Relaxed surfaces of TiCuGe2 (P4/nmm)

Miller indices refer to the conventional cell with roughly a = 3.7 Å, c = 8.8 Å. A slab's termination, or an adsorbate's site, needn't be the most stable one. Unless it was free, the lattice is the bulk crystal's, which may come from another functional.

A (112) slab with N added as an adsorbate (8 Cu, 16 Ge, 1 N and 8 Ti atoms), relaxed in RPBE with the first 16 atoms held:
33
Lattice="5.2957 0 0 0 10.3625 0 0 0 22.0801" pbc="T T F"
Ge 0 9.885 6.023
Ge 1.332 2.483 6.227
Ge 3.964 2.483 6.227
Cu 1.346 7.698 6.36
Cu 3.95 7.698 6.36
Ge 0 5.565 6.453
Ti 2.648 4.999 6.559
Ti 2.648 10.267 6.599
Ge 2.648 8.435 8.414
Ge 1.315 1.167 8.612
Ge 3.981 1.167 8.612
Ti 0 3.626 8.641
Cu 1.298 6.294 8.625
Cu 3.998 6.294 8.625
Ti 0 8.999 8.711
Ge 2.648 4.114 8.947
Ge 0.023 7.144 10.645
Ti 2.635 2.246 10.882
Cu 1.336 4.956 10.905
Cu 3.937 4.963 10.911
Ge 3.982 10.116 10.905
Ti 2.682 7.621 10.969
Ge 1.342 10.049 11.059
Ge 5.284 2.835 11.155
Ti 5.234 1.055 12.992
Ge 2.608 5.686 13.027
Ti 5.248 6.273 13.09
Cu 1.253 3.614 13.231
Cu 3.995 3.645 13.229
Ge 3.836 8.896 13.323
Ge 2.643 1.572 13.597
Ge 1.3 9.201 13.819
N 5.28 7.806 14.153

A (112) slab with N added as an adsorbate (8 Cu, 16 Ge, 1 N and 8 Ti atoms), relaxed in RPBE with the first 16 atoms held:
33
Lattice="5.2957 0 0 0 10.3625 0 0 0 22.0801" pbc="T T F"
Ge 0 9.885 6.023
Ge 1.332 2.483 6.227
Ge 3.964 2.483 6.227
Cu 1.346 7.698 6.36
Cu 3.95 7.698 6.36
Ge 0 5.565 6.453
Ti 2.648 4.999 6.559
Ti 2.648 10.267 6.599
Ge 2.648 8.435 8.414
Ge 1.315 1.167 8.612
Ge 3.981 1.167 8.612
Ti 0 3.626 8.641
Cu 1.298 6.294 8.625
Cu 3.998 6.294 8.625
Ti 0 8.999 8.711
Ge 2.648 4.114 8.947
Ge 0.019 7.133 10.642
Ti 2.607 2.251 10.876
Ti 2.669 7.648 10.947
Ge 1.295 10.061 10.927
Ge 3.922 10.111 10.932
Cu 1.359 4.958 10.964
Cu 3.94 4.989 10.967
Ge 5.251 2.851 11.205
Ti 0.084 0.89 13.043
Ti 0.069 6.268 13.049
Cu 1.381 3.522 13.174
Ge 2.69 5.698 13.168
Ge 4.06 8.716 13.18
Cu 4.049 3.618 13.268
Ge 2.798 1.351 13.578
Ge 1.503 8.675 13.734
N 1.374 0.216 14.247

A (112) slab (8 Cu, 16 Ge and 8 Ti atoms), relaxed in RPBE with the first 16 atoms held:
32
Lattice="5.2957 0 0 0 10.3625 0 0 0 22.0801" pbc="T T F"
Ge 0 9.885 6.023
Ge 1.332 2.483 6.227
Ge 3.964 2.483 6.227
Cu 1.346 7.698 6.36
Cu 3.95 7.698 6.36
Ge 0 5.565 6.453
Ti 2.648 4.999 6.559
Ti 2.648 10.267 6.599
Ge 2.648 8.435 8.414
Ge 1.315 1.167 8.612
Ge 3.981 1.167 8.612
Ti 0 3.626 8.641
Cu 1.298 6.294 8.625
Cu 3.998 6.294 8.625
Ti 0 8.999 8.711
Ge 2.648 4.114 8.947
Ge 0.001 7.135 10.629
Ti 2.649 2.257 10.87
Ti 2.648 7.631 10.939
Cu 1.354 4.964 10.96
Cu 3.94 4.965 10.96
Ge 1.336 10.081 10.982
Ge 3.965 10.092 10.964
Ge 0 2.819 11.16
Ti 0.001 0.994 12.982
Ti 5.293 6.257 13.019
Ge 2.644 5.714 13.146
Cu 1.306 3.57 13.206
Cu 3.989 3.574 13.206
Ge 3.989 8.773 13.332
Ge 1.316 8.781 13.369
Ge 2.65 1.389 13.572
